Relaxed structures: P-62m Pd2Ge(10-11) on Pnnm PtGe2(010)

2 cells of Pd2Ge(10-11) on 5 of PtGe2(010), with [1-210] along [101]; the film is strained by −2.2% and −3.8% in the plane and +4.4% along its normal. The learned potential PET-MAD placed the film on the substrate, for up to three pairs of terminations. DFT then relaxed up to 6 Å on each side of the interface, with the rest of the substrate held and the rest of the film rigid, and the same atoms of each slab alone.

The interface (64 Ge, 48 Pd and 20 Pt atoms), relaxed in r2SCAN+rVV10:
132
Lattice="2.9385 5.7588 0 -11.7541 5.7588 0 0 0 38.4" pbc="T T F"
Ge -8.813 4.778 7.285
Ge -5.875 4.778 7.285
Ge -2.936 4.778 7.285
Ge 0.002 4.778 7.285
Ge -8.813 10.537 7.285
Pt -4.405 2.918 8.155
Pt -1.467 2.918 8.155
Pt 1.472 2.918 8.155
Pt -7.344 8.677 8.155
Pt -4.405 8.677 8.155
Ge 0.007 0.987 8.84
Ge -8.809 6.746 8.84
Ge -5.87 6.746 8.84
Ge -2.932 6.746 8.84
Ge 0.007 6.746 8.84
Ge -7.341 3.84 10.424
Ge -4.403 3.84 10.424
Ge -1.464 3.839 10.424
Ge 1.474 3.839 10.424
Ge -7.341 9.598 10.424
Pt 0.002 0.007 11.177
Pt -8.813 5.766 11.177
Pt -5.875 5.766 11.177
Pt -2.936 5.766 11.177
Pt 0.002 5.766 11.177
Ge -1.465 1.896 11.988
Ge -10.281 7.654 11.988
Ge -7.342 7.655 11.988
Ge -4.404 7.654 11.988
Ge -1.465 7.654 11.988
Ge -8.76 4.802 13.486
Ge -5.896 4.804 13.496
Ge -2.932 4.771 13.49
Ge -0.034 4.75 13.486
Ge -8.751 10.588 13.49
Pt -1.532 2.8 14.32
Pt -4.455 2.884 14.281
Pt -4.364 8.601 14.326
Pt -10.215 8.732 14.279
Pt -7.257 8.657 14.259
Ge 0.094 1.035 15.022
Ge -0.074 6.676 15.043
Ge -8.771 6.759 14.997
Ge -5.861 6.716 15.067
Ge -2.93 6.678 15.065
Ge -7.269 9.653 16.529
Ge -4.463 3.829 16.618
Ge -1.547 3.774 16.606
Ge 1.545 4.138 16.573
Ge -7.222 3.756 16.737
Pt -8.613 5.739 17.234
Pt -0.286 5.738 17.288
Pt -5.851 5.839 17.344
Pt -3.071 5.755 17.327
Pt -11.351 5.908 17.268
Ge -7.324 7.664 18.104
Ge -10.051 7.86 18.086
Ge -1.447 1.423 18.168
Ge -1.523 7.69 18.227
Ge -4.357 7.605 18.517
Pd -2.06 3.768 19.094
Pd -6.739 9.808 19.226
Pd -4.557 5.124 19.662
Pd 2.663 5.545 19.883
Pd -7.344 5.815 19.991
Pd -0.088 5.683 20.064
Pd -8.897 8.31 20.31
Ge -1.761 1.967 20.711
Pd -4.268 2.383 20.665
Ge -2.411 5.743 20.681
Ge -9.688 5.948 20.729
Ge -6.452 7.947 20.877
Pd -4.052 7.568 21.215
Ge -6.076 4.101 21.279
Ge 1.252 4.143 21.412
Pd 0.487 1.858 21.66
Pd -1.214 4.001 22.124
Pd -5.506 9.855 22.108
Pd -3.945 4.768 22.41
Pd -8.285 10.504 22.411
Pd -6.286 6.291 22.746
Pd 1.069 6.308 22.774
Pd -9.049 6.584 23.138
Pd -1.738 6.568 23.077
Ge -3.326 2.763 23.548
Ge -7.719 8.531 23.601
Pd -5.907 3.29 23.794
Pd 1.508 3.304 23.942
Ge -4.028 6.743 23.885
Ge 0.4 0.952 23.97
Ge -7.766 4.994 24.526
Ge -0.442 5.006 24.507
Pd -1.186 2.682 24.683
Pd -5.587 8.441 24.693
Pd -2.947 4.795 25.206
Pd -7.355 10.554 25.206
Pd -5.63 5.64 25.509
Pd 1.716 5.64 25.509
Pd -7.973 7.279 25.797
Pd -0.626 7.279 25.797
Pd -10.731 7.39 26.319
Pd -3.384 7.39 26.319
Ge -4.956 3.604 26.611
Ge -9.364 9.363 26.611
Ge -1.321 1.847 27.043
Pd -7.515 4.13 27.035
Pd -0.168 4.13 27.035
Ge -5.728 7.606 27.043
Ge -9.421 5.796 27.578
Ge -2.075 5.796 27.578
Pd -2.913 3.512 27.889
Pd -7.321 9.271 27.889
Pd -4.646 5.656 28.283
Pd 2.7 5.656 28.283
Pd -7.308 6.507 28.559
Pd 0.039 6.507 28.559
Pd -9.622 7.948 29.086
Pd -2.276 7.948 29.086
Pd -0.616 2.495 29.387
Pd -5.024 8.254 29.387
Ge -6.607 4.44 29.686
Ge 0.739 4.44 29.686
Pd -9.169 5.01 30.037
Pd -1.822 5.01 30.037
Ge -2.924 2.606 30.308
Ge -7.332 8.364 30.308
Ge -11.021 6.593 30.674
Ge -3.675 6.593 30.674
Pd -4.459 4.315 30.793
Pd -8.867 10.074 30.793
Pd -6.17 6.415 31.114
Pd 1.176 6.415 31.114

The strained slab of P-62m Pd2Ge(10-11) alone (24 Ge and 48 Pd atoms), relaxed in r2SCAN+rVV10:
72
Lattice="2.9385 5.7588 0 -11.7541 5.7588 0 0 0 25.6" pbc="T T F"
Pd -2.322 3.902 6.953
Pd -6.732 9.658 6.952
Pd -4.61 5.448 7.384
Pd 2.737 5.452 7.384
Pd -7.375 5.6 7.716
Pd -0.028 5.602 7.718
Ge -1.584 1.822 7.854
Ge -5.991 7.578 7.852
Ge -9.669 5.925 8.247
Ge -2.323 5.928 8.246
Pd -4.05 2.371 8.48
Pd -8.455 8.126 8.485
Ge -6.003 4.04 8.921
Ge 1.346 4.038 8.915
Pd 0.504 1.807 9.137
Pd -3.904 7.566 9.137
Pd -1.262 3.848 9.631
Pd -5.673 9.604 9.629
Pd -3.899 4.76 9.985
Pd -8.308 10.518 9.985
Pd -6.243 6.375 10.269
Pd 1.103 6.373 10.271
Pd -9.026 6.449 10.687
Pd -1.68 6.451 10.686
Ge -3.249 2.687 11.018
Ge -7.658 8.446 11.021
Ge 0.419 0.92 11.505
Pd -5.785 3.219 11.463
Pd 1.56 3.219 11.462
Ge -3.989 6.679 11.505
Ge -7.706 4.914 12.004
Ge -0.36 4.914 12.004
Pd -1.15 2.636 12.242
Pd -5.558 8.395 12.242
Pd -2.919 4.732 12.745
Pd -7.327 10.491 12.745
Pd -5.602 5.577 13.049
Pd 1.744 5.577 13.049
Pd -7.945 7.216 13.336
Pd -0.598 7.216 13.336
Pd -10.703 7.327 13.859
Pd -3.357 7.327 13.859
Ge -4.929 3.54 14.151
Ge -9.337 9.299 14.151
Ge -1.293 1.783 14.582
Pd -7.487 4.067 14.574
Pd -0.141 4.067 14.574
Ge -5.701 7.542 14.582
Ge -9.394 5.732 15.118
Ge -2.047 5.732 15.118
Pd -2.885 3.448 15.428
Pd -7.293 9.207 15.428
Pd -4.618 5.592 15.822
Pd 2.728 5.592 15.822
Pd -7.28 6.444 16.099
Pd 0.067 6.444 16.099
Pd -9.595 7.884 16.625
Pd -2.248 7.884 16.625
Pd -0.588 2.432 16.927
Pd -4.996 8.191 16.927
Ge -6.58 4.377 17.226
Ge 0.767 4.377 17.226
Pd -9.141 4.946 17.576
Pd -1.795 4.946 17.576
Ge -2.897 2.542 17.848
Ge -7.304 8.301 17.848
Ge -10.993 6.53 18.214
Ge -3.647 6.529 18.214
Pd -4.432 4.252 18.333
Pd -8.839 10.011 18.333
Pd -6.142 6.352 18.653
Pd 1.204 6.352 18.653

The interface (64 Ge, 48 Pd and 20 Pt atoms), relaxed in r2SCAN+rVV10:
132
Lattice="2.9385 5.7588 0 -11.7541 5.7588 0 0 0 38.4" pbc="T T F"
Ge -8.813 4.778 7.287
Ge -5.875 4.778 7.287
Ge -2.936 4.778 7.287
Ge 0.002 4.778 7.287
Ge -8.813 10.537 7.287
Pt -4.405 2.918 8.157
Pt -1.467 2.918 8.157
Pt 1.472 2.918 8.157
Pt -7.344 8.677 8.157
Pt -4.405 8.677 8.157
Ge 0.007 0.987 8.842
Ge -8.809 6.746 8.842
Ge -5.87 6.746 8.842
Ge -2.932 6.746 8.842
Ge 0.007 6.746 8.842
Ge -7.341 3.84 10.426
Ge -4.403 3.84 10.426
Ge -1.464 3.839 10.426
Ge 1.474 3.839 10.426
Ge -7.341 9.598 10.426
Pt 0.002 0.007 11.179
Pt -8.813 5.766 11.179
Pt -5.875 5.766 11.179
Pt -2.936 5.766 11.179
Pt 0.002 5.766 11.179
Ge -1.465 1.896 11.99
Ge -10.281 7.654 11.99
Ge -7.342 7.655 11.99
Ge -4.404 7.654 11.99
Ge -1.465 7.654 11.99
Ge -8.788 4.827 13.506
Ge -5.853 4.797 13.486
Ge -2.958 4.795 13.495
Ge 0.011 4.786 13.494
Ge -8.834 10.537 13.49
Pt -4.384 8.656 14.24
Pt -4.404 2.86 14.298
Pt -1.495 2.9 14.276
Pt -10.29 8.619 14.331
Pt -7.314 8.681 14.263
Ge -0.013 0.958 15.038
Ge -5.865 6.729 15.045
Ge -2.953 6.718 15.068
Ge 0 6.706 15.081
Ge -8.773 6.755 15.092
Ge -7.307 3.899 16.49
Ge -1.513 3.963 16.538
Ge -7.298 9.771 16.49
Ge -4.402 3.89 16.576
Ge 1.458 3.919 16.621
Pt 0.002 0.048 17.348
Pt -8.705 5.815 17.395
Pt -5.872 5.783 17.368
Pt -2.972 5.801 17.378
Pt -0.039 5.842 17.433
Ge -1.415 1.965 18.024
Ge -1.603 7.714 18.143
Ge -4.431 7.786 18.067
Ge -7.208 7.869 18.074
Ge -10.24 7.527 18.314
Pd 1.489 4.039 19.192
Pd -5.858 3.714 19.424
Pd -1.355 3.999 19.451
Pd -5.788 9.553 19.547
Ge -7.294 5.841 19.858
Ge -0.009 6.05 20.068
Ge -8.056 9.924 20.25
Ge -3.597 4.221 20.265
Pd -2.457 6.55 20.309
Pd -9.717 6.356 20.456
Ge -0.039 2.491 20.935
Ge -4.488 8.178 21.141
Pd -5.179 5.873 21.162
Pd 2.197 5.941 21.154
Pd -7.079 7.869 21.471
Pd -2.518 2.29 21.572
Pd -9.65 8.848 21.881
Pd -5.182 3.067 22.01
Pd -7.546 4.688 22.269
Pd -0.179 4.687 22.28
Pd -2.945 4.833 22.678
Pd -7.367 10.492 22.705
Ge -8.964 6.792 23.019
Ge -1.569 6.794 23.071
Pd 0.307 1.533 23.495
Ge -5.269 5.001 23.508
Ge 2.079 4.99 23.488
Pd -4.101 7.283 23.545
Ge -1.65 3.264 24.036
Ge -6.072 9.003 24.082
Pd -6.841 6.726 24.231
Pd 0.535 6.734 24.254
Pd -8.626 8.802 24.733
Pd -4.171 3.077 24.76
Pd -6.894 3.916 25.049
Pd 0.452 3.916 25.049
Pd -9.178 5.521 25.374
Pd -1.832 5.521 25.374
Pd -4.623 5.662 25.836
Pd 2.723 5.661 25.836
Ge -10.589 7.635 26.13
Ge -3.243 7.635 26.13
Pd -1.376 2.406 26.609
Ge -6.939 5.849 26.607
Ge 0.407 5.849 26.607
Pd -5.783 8.165 26.609
Ge -3.309 4.088 27.109
Ge -7.716 9.847 27.109
Pd -8.511 7.554 27.371
Pd -1.165 7.554 27.371
Pd -5.87 3.913 27.873
Pd 1.477 3.913 27.873
Pd -8.569 4.806 28.142
Pd -1.223 4.806 28.142
Pd -10.895 6.4 28.447
Pd -3.549 6.4 28.447
Pd -6.269 6.525 28.942
Pd 1.078 6.525 28.942
Ge -0.561 2.753 29.316
Ge -4.968 8.512 29.316
Pd -3.127 3.279 29.556
Pd -7.535 9.037 29.556
Ge -8.567 6.752 29.806
Ge -1.221 6.752 29.806
Ge -4.999 4.91 30.286
Ge 2.347 4.91 30.286
Pd -10.181 8.374 30.438
Pd -2.835 8.374 30.438
Pd -7.503 4.748 30.738
Pd -0.156 4.748 30.738
Pd -10.193 5.539 31.113
Pd -2.847 5.539 31.113

The strained slab of P-62m Pd2Ge(10-11) alone (24 Ge and 48 Pd atoms), relaxed in r2SCAN+rVV10:
72
Lattice="2.9385 5.7588 0 -11.7541 5.7588 0 0 0 25.6" pbc="T T F"
Pd -5.931 3.812 6.947
Pd 1.415 3.812 6.947
Pd -1.332 3.935 7.306
Pd -5.74 9.694 7.307
Ge -7.322 5.937 7.417
Ge 0.024 5.936 7.417
Ge -3.647 4.122 7.746
Ge -8.055 9.881 7.746
Pd -9.716 6.44 8.04
Pd -2.369 6.44 8.04
Ge 0.046 2.355 8.477
Ge -4.361 8.114 8.477
Pd -5.15 5.871 8.641
Pd 2.196 5.871 8.641
Pd -2.637 2.093 9.006
Pd -7.045 7.851 9.007
Pd -5.19 3.062 9.516
Pd -9.598 8.821 9.517
Pd -7.501 4.67 9.823
Pd -0.155 4.67 9.823
Pd -2.93 4.708 10.189
Pd -7.338 10.467 10.189
Ge -8.93 6.739 10.549
Ge -1.583 6.739 10.548
Pd 0.302 1.506 10.986
Ge -5.239 4.989 11.011
Ge 2.108 4.989 11.012
Pd -4.106 7.266 10.985
Ge -1.625 3.212 11.559
Ge -6.033 8.971 11.559
Pd -6.815 6.703 11.758
Pd 0.531 6.703 11.758
Pd -4.165 3.038 12.271
Pd -8.572 8.797 12.271
Pd -6.873 3.886 12.56
Pd 0.474 3.886 12.56
Pd -9.157 5.491 12.885
Pd -1.81 5.491 12.885
Pd -4.602 5.631 13.347
Pd 2.744 5.631 13.347
Ge -10.568 7.605 13.641
Ge -3.222 7.605 13.641
Pd -1.354 2.376 14.12
Ge -6.918 5.819 14.118
Ge 0.428 5.819 14.118
Pd -5.762 8.135 14.12
Ge -3.287 4.058 14.62
Ge -7.695 9.817 14.62
Pd -8.49 7.524 14.882
Pd -1.143 7.524 14.882
Pd -5.848 3.883 15.385
Pd 1.498 3.883 15.385
Pd -8.548 4.776 15.653
Pd -1.202 4.776 15.653
Pd -10.874 6.37 15.958
Pd -3.528 6.37 15.958
Pd -6.247 6.495 16.453
Pd 1.099 6.495 16.453
Ge -0.539 2.723 16.827
Ge -4.947 8.482 16.827
Pd -3.106 3.248 17.067
Pd -7.514 9.007 17.067
Ge -8.546 6.722 17.317
Ge -1.2 6.722 17.317
Ge -4.978 4.88 17.797
Ge 2.368 4.88 17.797
Pd -10.16 8.344 17.95
Pd -2.813 8.344 17.95
Pd -7.481 4.718 18.249
Pd -0.135 4.718 18.249
Pd -10.172 5.509 18.624
Pd -2.826 5.509 18.624

The interface (64 Ge, 48 Pd and 20 Pt atoms), relaxed in r2SCAN+rVV10:
132
Lattice="2.9385 5.7588 0 -11.7541 5.7588 0 0 0 38.4" pbc="T T F"
Ge -8.813 4.778 7.337
Ge -5.875 4.778 7.337
Ge -2.936 4.778 7.337
Ge 0.002 4.778 7.337
Ge -8.813 10.537 7.337
Pt -4.405 2.918 8.207
Pt -1.467 2.918 8.207
Pt 1.472 2.918 8.207
Pt -7.344 8.677 8.207
Pt -4.405 8.677 8.207
Ge 0.007 0.987 8.892
Ge -8.809 6.746 8.892
Ge -5.87 6.746 8.892
Ge -2.932 6.746 8.892
Ge 0.007 6.746 8.892
Ge -7.341 3.84 10.476
Ge -4.403 3.84 10.476
Ge -1.464 3.839 10.476
Ge 1.474 3.839 10.476
Ge -7.341 9.598 10.476
Pt 0.002 0.007 11.229
Pt -8.813 5.766 11.229
Pt -5.875 5.766 11.229
Pt -2.936 5.766 11.229
Pt 0.002 5.766 11.229
Ge -1.465 1.896 12.04
Ge -10.281 7.654 12.04
Ge -7.342 7.655 12.04
Ge -4.404 7.654 12.04
Ge -1.465 7.654 12.04
Ge -5.826 4.824 13.534
Ge 0.009 4.763 13.527
Ge -8.844 10.539 13.547
Ge -8.821 4.83 13.561
Ge -2.952 4.809 13.551
Pt -4.395 2.87 14.35
Pt -1.496 2.888 14.302
Pt -4.382 8.704 14.27
Pt -10.306 8.582 14.383
Pt -7.342 8.695 14.379
Ge -0.08 0.942 15.117
Ge -0.028 6.686 15.086
Ge -5.848 6.767 15.088
Ge -2.95 6.755 15.115
Ge -8.766 6.742 15.171
Ge -1.63 3.907 16.544
Ge -7.247 4.034 16.453
Ge 1.365 3.887 16.634
Ge -4.299 3.871 16.669
Ge -7.389 9.852 16.681
Pt -0.174 5.716 17.348
Pt -5.742 5.827 17.409
Pt -8.596 5.798 17.516
Pt 2.646 5.83 17.456
Pt -2.951 5.939 17.471
Ge -4.407 7.922 17.987
Ge -10.302 7.451 18.093
Ge -1.746 2.01 18.163
Ge -7.197 7.836 18.198
Ge -1.554 7.781 18.337
Pd 1.299 3.895 19.292
Pd -6.195 3.77 19.575
Ge -5.689 9.85 19.691
Ge -4.794 5.763 19.843
Ge -1.084 3.875 19.91
Ge 2.514 5.931 20.008
Pd -7.292 6.341 20.139
Pd 0.043 6.436 20.081
Pd -2.567 5.626 20.75
Ge -9.172 8.088 20.765
Pd -9.933 5.771 20.931
Ge -1.906 8.005 20.968
Pd -4.415 7.721 21.336
Pd 0.119 2.164 21.416
Pd -6.963 8.738 21.56
Pd -2.574 2.927 21.715
Pd -4.893 4.513 22.078
Pd -9.304 10.239 22.073
Pd -7.674 4.601 22.365
Pd -0.332 4.709 22.38
Ge -6.357 6.647 22.741
Ge 1.039 6.668 22.832
Ge -2.629 4.879 23.23
Ge -7.012 10.599 23.249
Pd -1.469 7.138 23.319
Pd -8.801 7.17 23.261
Ge 0.952 3.144 23.814
Ge -3.467 8.892 23.844
Pd 0.219 0.825 23.991
Pd -4.234 6.591 23.984
Pd -1.539 2.95 24.522
Pd -6.007 8.66 24.484
Pd -4.257 3.798 24.8
Pd -8.675 9.559 24.81
Pd -6.616 5.404 25.128
Pd 0.73 5.404 25.128
Pd -9.358 5.523 25.611
Pd -2.012 5.523 25.611
Ge -8.003 7.518 25.896
Ge -0.656 7.518 25.896
Ge -4.362 5.724 26.338
Pd -10.569 8.058 26.318
Pd -3.223 8.058 26.318
Ge -8.77 11.483 26.338
Ge -8.078 3.964 26.929
Ge -0.732 3.964 26.929
Pd -1.511 1.679 27.15
Pd -5.919 7.438 27.15
Pd -3.283 3.768 27.632
Pd -7.691 9.527 27.632
Pd -5.981 4.689 27.896
Pd 1.366 4.689 27.896
Pd -8.277 6.279 28.22
Pd -0.931 6.279 28.22
Pd -11.026 6.378 28.613
Pd -3.68 6.378 28.613
Ge -5.255 2.635 28.987
Ge -9.663 8.394 28.987
Pd -0.496 3.173 29.416
Pd -4.904 8.932 29.416
Ge -1.534 0.888 29.592
Ge -5.942 6.647 29.592
Ge -9.782 4.836 30.139
Ge -2.436 4.836 30.139
Pd -3.148 2.523 30.276
Pd -7.556 8.281 30.276
Pd -4.954 4.606 30.529
Pd -9.362 10.365 30.529
Pd -7.619 5.519 30.936
Pd -0.273 5.519 30.936
Pd -10.011 7.157 31.047
Pd -2.664 7.157 31.047

The strained slab of P-62m Pd2Ge(10-11) alone (24 Ge and 48 Pd atoms), relaxed in r2SCAN+rVV10:
72
Lattice="2.9385 5.7588 0 -11.7541 5.7588 0 0 0 25.6" pbc="T T F"
Pd -5.949 3.902 7.052
Pd 1.398 3.902 7.052
Ge -0.453 0.277 7.37
Ge -4.861 6.036 7.37
Ge -0.971 4.043 7.511
Ge -5.379 9.802 7.511
Pd -7.248 6.295 7.767
Pd 0.099 6.295 7.767
Ge -9.104 7.964 8.222
Ge -1.757 7.964 8.221
Pd -9.981 5.696 8.323
Pd -2.635 5.696 8.323
Pd 0.134 2.15 8.84
Pd -4.274 7.909 8.84
Pd -2.552 2.957 9.117
Pd -6.96 8.716 9.118
Pd -4.912 4.484 9.55
Pd -9.32 10.243 9.55
Pd -7.706 4.648 9.999
Pd -0.359 4.648 9.999
Ge -6.338 6.658 10.245
Ge 1.008 6.658 10.245
Ge -2.665 4.853 10.725
Pd -8.863 7.178 10.707
Pd -1.516 7.178 10.707
Ge -7.073 10.612 10.725
Ge 0.95 3.111 11.333
Ge -3.458 8.87 11.333
Pd 0.172 0.814 11.449
Pd -4.236 6.573 11.45
Pd -1.592 2.91 12.003
Pd -6 8.669 12.003
Pd -4.267 3.786 12.297
Pd -8.675 9.545 12.297
Pd -6.618 5.395 12.614
Pd 0.728 5.395 12.614
Pd -9.36 5.514 13.096
Pd -2.014 5.514 13.096
Ge -8.005 7.509 13.382
Ge -0.658 7.509 13.382
Ge -4.364 5.715 13.823
Pd -10.571 8.049 13.804
Pd -3.224 8.049 13.804
Ge -8.772 11.474 13.823
Ge -0.734 3.955 14.414
Ge -5.142 9.714 14.414
Pd -1.513 1.67 14.636
Pd -5.921 7.429 14.636
Pd -3.285 3.759 15.118
Pd -7.693 9.518 15.118
Pd -5.983 4.68 15.382
Pd 1.364 4.68 15.382
Pd -8.279 6.27 15.706
Pd -0.933 6.27 15.706
Pd -11.028 6.369 16.099
Pd -3.682 6.369 16.099
Ge -5.257 2.626 16.473
Ge -9.665 8.385 16.473
Pd -0.498 3.164 16.901
Pd -4.906 8.923 16.901
Ge -1.536 0.88 17.078
Ge -5.944 6.638 17.078
Ge -9.784 4.827 17.625
Ge -2.438 4.827 17.625
Pd -3.15 2.514 17.762
Pd -7.558 8.273 17.762
Pd -4.956 4.597 18.015
Pd -9.364 10.356 18.015
Pd -7.621 5.51 18.422
Pd -0.275 5.51 18.422
Pd -10.013 7.148 18.532
Pd -2.667 7.148 18.532
